Relaxed structures from a DFT study of the aqueous equilibrium [Fe(H2O)6]³⁺ + C3H5NO2S²⁻ ⇌ [Fe(C3H5NO2S)(H2O)3]⁺ + 3 H2O; ligand, in any protonation state: L-cysteinate

They can include metastable forms and fragments. Learned potentials proposed many of the starting structures.

A dissolved species (3 C, 1 Fe, 11 H, 1 N, 5 O and 1 S atoms, charge +1, sextet), relaxed in B3LYP-D4 in a continuum of water:
22
pbc="F F F"
Fe 0.475 -0.325 0.515
N -0.938 -0.261 -1.12
C -1.208 1.19 -1.147
C -1.95 1.562 0.146
S -1.137 0.884 1.649
C 0.152 1.909 -1.201
O 0.269 3.003 -1.76
O 1.103 1.29 -0.586
H -0.532 -0.579 -2.004
H -1.797 -0.796 -0.97
H -1.817 1.49 -2.012
H -2.031 2.654 0.248
H -2.969 1.146 0.115
O -0.088 -2.273 1.157
O 1.929 -1.484 -0.614
O 2.042 -0.152 1.923
H -0.639 -2.364 1.951
H 2.419 -0.957 -1.267
H 2.628 -0.921 2.018
H 0.615 -2.939 1.239
H 1.594 -2.256 -1.1
H 1.878 0.179 2.822

A dissolved species (3 C, 1 Fe, 13 H, 1 N, 6 O and 1 S atoms, charge +1, sextet), relaxed in B3LYP-D4 in a continuum of water:
25
pbc="F F F"
Fe 0.165 -1.013 -0.005
N 0.498 2.411 -0.41
C -0.862 2.213 0.122
C -1.776 1.526 -0.899
S -1.234 -0.088 -1.574
C -0.813 1.435 1.448
O -0.283 0.254 1.422
O -1.277 1.935 2.476
H 1.003 3.075 0.182
H 0.44 2.845 -1.335
H -1.339 3.179 0.352
H -1.891 2.193 -1.767
H -2.774 1.389 -0.456
O -1.155 -2.568 0.633
O 1.458 -2.045 1.468
O 1.878 0.155 -0.428
O 0.85 -2.443 -1.448
H -1.025 -2.888 1.541
H -2.108 -2.406 0.541
H 1.738 -2.94 1.216
H 2.281 -1.558 1.637
H 2.285 -0.014 -1.293
H 1.433 1.088 -0.487
H 1.776 -2.357 -1.731
H 0.73 -3.377 -1.207

A dissolved species (3 C, 1 Fe, 13 H, 1 N, 6 O and 1 S atoms, charge +1, sextet), relaxed in B3LYP-D4 in a continuum of water:
25
pbc="F F F"
Fe -0.552 -0.546 1.013
N 0.746 1.333 -2.058
C 1.658 0.224 -1.633
C 2.303 0.553 -0.285
S 1.151 1.073 1.042
C 0.891 -1.114 -1.629
O -0.098 -1.215 -0.816
O 1.256 -2.011 -2.392
H 0.018 1.515 -1.349
H 1.274 2.209 -2.184
H 2.44 0.157 -2.398
H 2.883 -0.324 0.037
H 3.01 1.384 -0.429
O -2.363 -1.868 0.925
O 0.157 -1.93 2.083
O -1.482 0.441 2.696
O -2.101 0.716 -0.001
H 0.28 1.127 -2.953
H -2.372 -2.532 1.633
H -3.211 -1.401 0.997
H 1.046 -1.76 2.429
H -1.776 1.364 2.611
H -1.006 0.387 3.541
H -1.998 1.678 0.077
H -2.154 0.539 -0.955

A dissolved species (3 C, 1 Fe, 11 H, 1 N, 5 O and 1 S atoms, charge +1, sextet), relaxed in B3LYP-D4 in a continuum of water:
22
pbc="F F F"
Fe 0.938 -0.856 -0.915
N -0.836 2.652 1.324
C -0.78 1.162 1.419
C -1.555 0.496 0.293
S -0.757 0.639 -1.358
C 0.7 0.747 1.578
O 1.43 1.455 2.273
O 1.058 -0.349 1.013
H -0.479 2.995 0.419
H -0.257 3.079 2.063
H -1.266 0.904 2.374
H -2.556 0.948 0.22
H -1.696 -0.562 0.55
O 0.467 -2.747 -0.135
O 2.66 -0.378 -1.414
O 0.676 -1.864 -2.815
H -1.799 3 1.433
H 0.026 -2.763 0.731
H 0.005 -3.39 -0.699
H 2.854 -0.338 -2.364
H -0.182 -2.293 -2.972
H 1.349 -2.535 -3.019

A dissolved species (3 C, 1 Fe, 9 H, 1 N, 4 O and 1 S atoms, charge +1, sextet), relaxed in B3LYP-D4 in a continuum of water:
19
pbc="F F F"
Fe 0.348 -0.912 0.222
N -1.189 0.565 0.446
C -0.702 1.511 -0.579
C 0.64 2.09 -0.102
S 1.813 0.795 0.496
C -0.512 0.701 -1.875
O -0.166 -0.535 -1.675
O -0.648 1.217 -2.982
H -2.126 0.219 0.219
H -1.241 1.006 1.37
H -1.406 2.337 -0.762
H 1.126 2.659 -0.907
H 0.463 2.769 0.745
O -0.022 -1.862 2.022
O 1.177 -2.707 -0.378
H -0.248 -1.309 2.79
H 1.532 -2.766 -1.282
H -0.645 -2.61 2.027
H 1.806 -3.168 0.204

A dissolved species (3 C, 1 Fe, 9 H, 1 N, 4 O and 1 S atoms, charge +1, sextet), relaxed in B3LYP-D4 in a continuum of water:
19
pbc="F F F"
Fe -0.674 0.656 -1.66
N 0.418 -0.954 2.297
C 1.084 -0.251 1.159
C 1.173 -1.136 -0.075
S -0.436 -1.477 -0.91
C 0.408 1.131 0.997
O 0.131 1.768 2.006
O 0.218 1.558 -0.211
H 0.354 -0.335 3.118
H -0.541 -1.252 2.061
H 2.11 -0.037 1.497
H 1.603 -2.109 0.206
H 1.866 -0.671 -0.788
O -2.619 1.246 -1.636
O 0.003 1.081 -3.304
H 0.947 -1.793 2.575
H -3.224 0.915 -0.949
H -3.12 1.275 -2.47
H 0.297 0.385 -3.912

A dissolved species (3 C, 1 Fe, 11 H, 1 N, 5 O and 1 S atoms, charge +1, sextet), relaxed in B3LYP-D4 in a continuum of water:
22
pbc="F F F"
Fe -0.355 -0.606 -0.33
N 1.229 0.457 0.685
C 0.631 1.805 0.718
C 0.548 2.327 -0.724
S -0.199 1.106 -1.877
C -0.782 1.664 1.312
O -1.362 0.544 1.04
O -1.295 2.586 1.953
H 1.396 0.101 1.63
H 2.13 0.461 0.197
H 1.216 2.512 1.325
H 1.563 2.541 -1.093
H -0.034 3.259 -0.768
O -2.123 -1.517 -1.047
O -0.403 -2.192 1.156
O 0.948 -1.989 -1.28
H -2.511 -1.253 -1.898
H -2.163 -2.489 -1.019
H -0.829 -1.93 1.989
H 0.452 -2.578 1.41
H 0.775 -2.938 -1.16
H 1.168 -1.872 -2.219

A dissolved species (3 C, 1 Fe, 13 H, 1 N, 6 O and 1 S atoms, charge +1, sextet), relaxed in B3LYP-D4 in a continuum of water:
25
pbc="F F F"
Fe 0.528 0.004 -0.741
N -0.727 -0.671 0.873
C -0.901 0.328 1.95
C 0.449 0.992 2.229
S 1.201 1.665 0.699
C -2 1.371 1.63
O -2.534 1.369 0.479
O -2.298 2.148 2.561
H -1.638 -0.977 0.519
H -0.274 -1.504 1.262
H -1.228 -0.176 2.874
H 0.339 1.806 2.956
H 1.153 0.254 2.644
O -1.114 0.953 -1.626
O 1.62 0.636 -2.424
O -0.193 -1.768 -1.835
O 2.116 -1.317 -0.244
H -1.754 1.126 -0.857
H -1.58 0.369 -2.247
H 1.129 0.887 -3.224
H 2.383 0.11 -2.716
H -0.312 -2.589 -1.329
H 0.355 -2.015 -2.598
H 2.302 -2.04 -0.865
H 2.978 -0.961 0.03

A dissolved species (3 C, 1 Fe, 13 H, 1 N, 6 O and 1 S atoms, charge +1, sextet), relaxed in B3LYP-D4 in a continuum of water:
25
pbc="F F F"
Fe -0.123 0.208 -1.347
N -0.838 -0.253 2.208
C 0.423 -1.005 1.911
C 0.145 -2.229 1.038
S -0.64 -1.929 -0.589
C 1.462 -0.069 1.27
O 1.057 0.633 0.278
O 2.614 -0.063 1.717
H -1.231 0.238 1.377
H -0.675 0.462 2.93
H 0.814 -1.352 2.875
H -0.516 -2.913 1.591
H 1.1 -2.751 0.882
O -1.207 0.156 -2.883
O -1.714 1.191 -0.136
O 0.531 2.28 -1.839
O 1.637 -0.294 -2.487
H -1.563 -0.887 2.573
H -2.163 0.257 -2.765
H -1.613 2.156 -0.065
H -2.618 1.04 -0.459
H 0.844 2.787 -1.072
H -0.148 2.831 -2.261
H 2.207 0.477 -2.646
H 2.216 -0.972 -2.103

A dissolved species (3 C, 1 Fe, 11 H, 1 N, 5 O and 1 S atoms, charge +1, sextet), relaxed in B3LYP-D4 in a continuum of water:
22
pbc="F F F"
Fe 1.508 0.32 -0.504
N -2.543 -0.672 0.985
C -1.987 0.442 0.159
C -1.108 1.369 0.982
S 0.476 0.632 1.541
C -1.332 -0.175 -1.097
O -0.23 0.361 -1.489
O -1.91 -1.103 -1.663
H -1.797 -1.219 1.441
H -3.086 -1.322 0.397
H -2.856 1.012 -0.205
H -1.658 1.689 1.88
H -0.904 2.267 0.386
O 2.376 1.739 -1.304
O 3.271 -0.303 0.594
O 1.754 -1.57 -1.402
H -3.166 -0.317 1.723
H 2.599 2.517 -0.77
H 4.097 -0.209 0.09
H 3.288 -1.203 0.962
H 0.96 -1.991 -1.773
H 2.247 -2.264 -0.934

A dissolved species (3 C, 1 Fe, 13 H, 1 N, 6 O and 1 S atoms, charge +1, sextet), relaxed in B3LYP-D4 in a continuum of water:
25
pbc="F F F"
Fe 0.172 -1.014 0.033
N 0.512 2.407 -0.389
C -0.859 2.213 0.115
C -1.752 1.523 -0.922
S -1.22 -0.11 -1.558
C -0.842 1.442 1.446
O -0.297 0.269 1.441
O -1.344 1.942 2.456
H 1.005 3.073 0.211
H 0.474 2.838 -1.317
H -1.34 3.182 0.329
H -1.835 2.179 -1.802
H -2.764 1.405 -0.506
O -1.148 -2.551 0.732
O 1.505 -2.061 1.425
O 1.889 0.153 -0.366
O 0.791 -2.451 -1.449
H -1.089 -2.764 1.679
H -2.094 -2.424 0.549
H 1.442 -3.03 1.473
H 2.445 -1.867 1.278
H 2.306 -0.024 -1.225
H 1.446 1.087 -0.438
H 1.434 -2.142 -2.109
H 1.16 -3.275 -1.088

A dissolved species with 12 outer waters (3 C, 1 Fe, 35 H, 1 N, 17 O and 1 S atoms, charge +1, sextet), relaxed in B3LYP-D4 in a continuum of water:
58
pbc="F F F"
Fe -0.503 0.305 0.043
N -2.285 0.312 -1.184
C -2.679 1.728 -1.106
C -3.125 2.031 0.333
S -1.9 1.444 1.576
C -1.441 2.566 -1.45
O -1.544 3.658 -2.024
O -0.33 2.049 -1.052
H -2.068 0.041 -2.153
H -3.026 -0.308 -0.841
H -3.495 1.979 -1.8
H -3.288 3.11 0.465
H -4.077 1.514 0.525
O -0.845 -1.679 0.637
O 0.711 -0.485 -1.565
O 1.175 0.461 1.187
H -1.791 -1.975 0.49
H 1.544 0.025 -1.773
H 1.834 -0.293 1.086
H -0.65 -1.831 1.607
H 0.981 -1.423 -1.415
H 1.018 0.57 2.169
O -3.888 -0.924 2.646
H -3.53 -1.388 3.419
H -3.231 -0.219 2.455
O 2.343 -2.785 3.31
H 2.669 -2.371 2.475
H 2.547 -3.729 3.222
O 2.954 0.893 -2.119
H 3.161 0.903 -3.065
H 2.728 1.835 -1.877
O -3.409 -2.249 0.309
H -3.68 -3.179 0.318
H -3.705 -1.872 1.176
O 2.101 3.286 -1.262
H 1.226 2.876 -1.066
H 1.858 3.947 -1.947
O 4.819 -0.26 -0.456
H 5.435 -0.791 -0.983
H 4.223 0.177 -1.113
O -0.92 -0.266 -3.825
H -0.259 -0.419 -3.115
H -1.045 -1.132 -4.241
O 1.17 -3.005 -0.678
H 0.337 -2.833 -0.185
H 1.075 -3.865 -1.113
O 0.7 4.972 -3.011
H -0.105 4.504 -2.682
H 0.745 4.756 -3.955
O -0.239 -2.03 3.211
H -0.817 -2.611 3.728
H 0.676 -2.417 3.275
O 2.88 -1.547 0.931
H 2.432 -2.155 0.303
H 3.658 -1.168 0.448
O 0.664 0.498 3.801
H 0.016 1.137 4.135
H 0.198 -0.37 3.779
